Relaxed surfaces of WMo3N4 (Cmc21)

Miller indices refer to the conventional cell with roughly a = 5.7 Å, b = 10.0 Å, c = 5.6 Å. A slab's termination, or an adsorbate's site, needn't be the most stable one. Unless it was free, the lattice is the bulk crystal's, which may come from another functional.

A (110) slab (18 Mo, 24 N and 6 W atoms), relaxed in r2SCAN with the first 16 atoms held:
48
Lattice="5.6316 0 0 0 5.7742 0 0 0 28.832" pbc="T T F"
N 4.138 2.815 12.341
N 4.274 5.702 12.367
Mo 0.015 1.443 13.058
Mo 2.812 4.377 13.123
Mo 2.831 1.294 13.327
Mo 5.628 4.134 13.262
N 1.459 2.809 14.018
N 1.322 5.696 14.044
N 4.371 1.323 14.866
N 4.138 4.256 14.866
W 2.816 0.015 15.613
Mo 2.831 2.633 15.673
Mo 0.015 2.941 15.683
W 0 5.559 15.744
N 1.322 1.319 16.491
N 1.555 4.252 16.49
N 4.273 2.865 7.585
N 4.174 5.755 7.599
Mo 5.599 1.3 8.349
Mo 2.883 1.603 8.286
Mo 5.562 4.481 8.266
Mo 2.847 4.2 8.359
N 1.319 2.876 9.041
N 1.491 5.76 8.971
N 4.155 1.355 9.94
N 4.336 4.195 9.939
W 2.806 2.862 10.607
Mo 0.014 5.751 10.637
W 0.013 2.704 10.747
Mo 2.811 5.572 10.696
N 1.537 1.355 11.517
N 1.342 4.205 11.52
N 4.26 2.798 17.336
N 4.162 5.701 17.316
Mo 2.833 1.437 18.129
Mo 5.627 4.284 18.076
Mo 0.009 1.3 18.259
Mo 2.835 4.192 18.293
N 1.356 2.811 18.962
N 1.46 5.686 18.962
N 4.144 1.328 19.888
N 4.345 4.185 19.875
Mo 0.049 0.036 20.56
W 0.056 2.587 20.598
W 2.798 2.907 20.553
Mo 2.786 5.478 20.567
N 1.479 1.351 21.292
N 1.371 4.172 21.298

A (021) slab (18 Mo, 24 N and 6 W atoms), relaxed in r2SCAN with the first 16 atoms held:
48
Lattice="5.724 0 0 2.862 7.5409 0 0 0 24.8623" pbc="T T F"
N 1.453 0.797 11.115
N 4.271 0.797 11.115
Mo 1.351 2.976 11.598
Mo 4.373 2.976 11.598
Mo 2.862 6.766 11.592
W 5.724 6.759 11.588
N 4.315 5.132 11.749
N 7.133 5.132 11.749
N 2.862 2.371 13.088
N 5.724 2.317 13.173
Mo 1.511 0.698 13.274
Mo 4.213 0.698 13.274
Mo 2.862 4.477 13.255
W 5.724 4.48 13.263
N 5.724 6.598 13.747
N 2.862 6.689 13.703
N 4.278 4.898 7.437
N 7.17 4.898 7.437
W 2.862 3.507 7.901
Mo 5.724 3.478 7.912
Mo 4.297 7.115 7.913
Mo 7.151 7.115 7.913
N 1.446 1.748 7.999
N 4.278 1.748 7.999
W 2.862 1.114 9.416
Mo 5.724 1.131 9.45
N 5.724 6.522 9.397
N 2.862 6.554 9.359
Mo 4.247 4.861 9.542
Mo 7.201 4.861 9.542
N 2.862 3.252 9.996
N 5.724 3.324 9.962
N 4.306 4.145 14.863
N 7.142 4.145 14.863
Mo 2.862 2.594 15.333
W 5.724 2.604 15.343
Mo 4.248 6.329 15.399
Mo 7.2 6.329 15.399
N 1.422 0.934 15.502
N 4.302 0.934 15.502
N 2.862 5.768 16.924
N 5.724 5.765 16.861
Mo 2.862 0.329 16.984
W 5.724 0.321 16.954
Mo 4.315 3.99 16.97
Mo 7.133 3.99 16.97
N 5.724 2.509 17.411
N 2.862 2.588 17.412

A (041) slab (30 Mo, 40 N and 10 W atoms), relaxed in r2SCAN with the first 28 atoms held:
80
Lattice="5.724 0 0 2.862 12.3292 0 0 0 25.9463" pbc="T T F"
N 1.409 0.637 10.83
N 4.315 0.637 10.83
N 5.724 6.682 10.897
N 2.862 6.605 10.962
W 2.862 8.638 11.704
Mo 5.724 8.638 11.696
Mo 1.511 2.567 11.951
Mo 4.213 2.567 11.951
N 1.453 4.575 12.751
N 4.271 4.575 12.751
N 2.862 10.51 12.809
N 5.724 10.61 12.795
Mo 4.213 12.217 12.857
Mo 7.235 12.217 12.857
W 2.862 6.174 13.092
Mo 5.724 6.18 13.097
N 4.271 7.822 13.121
N 7.177 7.822 13.121
N 5.724 1.537 13.187
N 2.862 1.46 13.252
W 2.862 3.494 13.995
Mo 5.724 3.494 13.987
Mo 4.373 9.752 14.242
Mo 7.075 9.752 14.242
N 4.315 11.759 15.041
N 7.133 11.759 15.041
N 2.862 5.365 15.1
N 5.724 5.465 15.086
Mo 1.406 0.759 7.487
Mo 4.318 0.759 7.487
N 1.407 2.632 8.237
N 4.317 2.632 8.237
N 5.724 8.662 8.411
N 2.862 8.771 8.369
N 5.724 11.897 8.354
Mo 4.386 10.197 8.535
Mo 7.062 10.197 8.535
N 2.862 11.877 8.471
W 5.724 4.282 8.637
N 1.424 5.731 8.607
N 4.3 5.731 8.607
Mo 2.862 4.233 8.651
W 5.724 1.561 9.441
Mo 2.862 1.544 9.453
Mo 4.22 7.676 9.568
Mo 7.228 7.676 9.568
N 2.862 3.443 10.541
N 4.265 9.692 10.532
N 7.183 9.693 10.532
N 5.724 3.374 10.566
Mo 1.365 5.064 10.618
Mo 4.359 5.064 10.618
W 2.862 11.309 10.664
Mo 5.724 11.289 10.715
Mo 4.224 7.087 15.175
Mo 7.223 7.087 15.175
W 2.862 0.998 15.379
Mo 5.724 1.009 15.374
N 1.449 2.625 15.377
N 4.274 2.626 15.377
N 2.862 8.718 15.424
N 5.724 8.607 15.48
Mo 2.861 10.676 16.347
W 5.724 10.657 16.421
Mo 1.397 4.546 16.49
Mo 4.327 4.546 16.491
N 2.862 0.282 17.327
N 5.724 0.359 17.345
Mo 1.451 1.833 17.331
Mo 4.273 1.833 17.331
Mo 2.862 8.072 17.512
W 5.724 8.077 17.513
N 4.335 9.615 17.574
N 7.113 9.615 17.574
N 5.724 3.539 17.73
N 2.862 3.563 17.687
Mo 2.862 5.485 18.458
W 5.724 5.466 18.487
N 4.322 6.985 18.569
N 7.126 6.986 18.569

A (010) slab (18 Mo, 24 N and 6 W atoms), relaxed in r2SCAN with the first 16 atoms held:
48
Lattice="5.6316 0 0 0 5.724 0 0 0 28.9766" pbc="T T F"
N 1.322 1.453 12.385
N 1.322 4.271 12.385
Mo 2.812 0 13.075
W 2.816 2.862 13.082
W 0 2.862 13.347
Mo 5.628 0 13.355
N 4.138 1.453 14.044
N 4.138 4.271 14.044
N 1.459 0 14.88
N 1.555 2.862 14.853
Mo 0.015 1.511 15.591
Mo 0.015 4.213 15.591
Mo 2.831 1.351 15.853
Mo 2.831 4.373 15.853
N 4.371 0 16.592
N 4.274 2.862 16.564
N 1.441 1.395 7.587
N 1.441 4.329 7.587
W 0.077 0 8.372
W 2.749 0 8.359
Mo 0.107 2.862 8.371
Mo 2.739 2.862 8.367
N 4.244 1.424 8.716
N 4.244 4.299 8.716
N 1.426 0 9.935
N 1.404 2.862 9.955
Mo 5.597 1.414 10.616
Mo 5.597 4.31 10.616
Mo 2.812 1.438 10.746
Mo 2.812 4.286 10.746
N 4.291 0 11.564
N 4.318 2.862 11.578
N 1.337 1.421 17.388
N 1.337 4.303 17.388
W 2.812 0 18.146
Mo 2.844 2.862 18.2
W 0.035 0 18.349
Mo 0.03 2.862 18.327
N 4.208 1.402 19.003
N 4.208 4.322 19.003
N 1.534 0 19.915
N 1.374 2.862 19.991
Mo 5.612 1.318 20.587
Mo 5.612 4.406 20.587
Mo 2.914 1.59 20.663
Mo 2.914 4.133 20.663
N 4.209 0 21.371
N 4.314 2.862 21.391
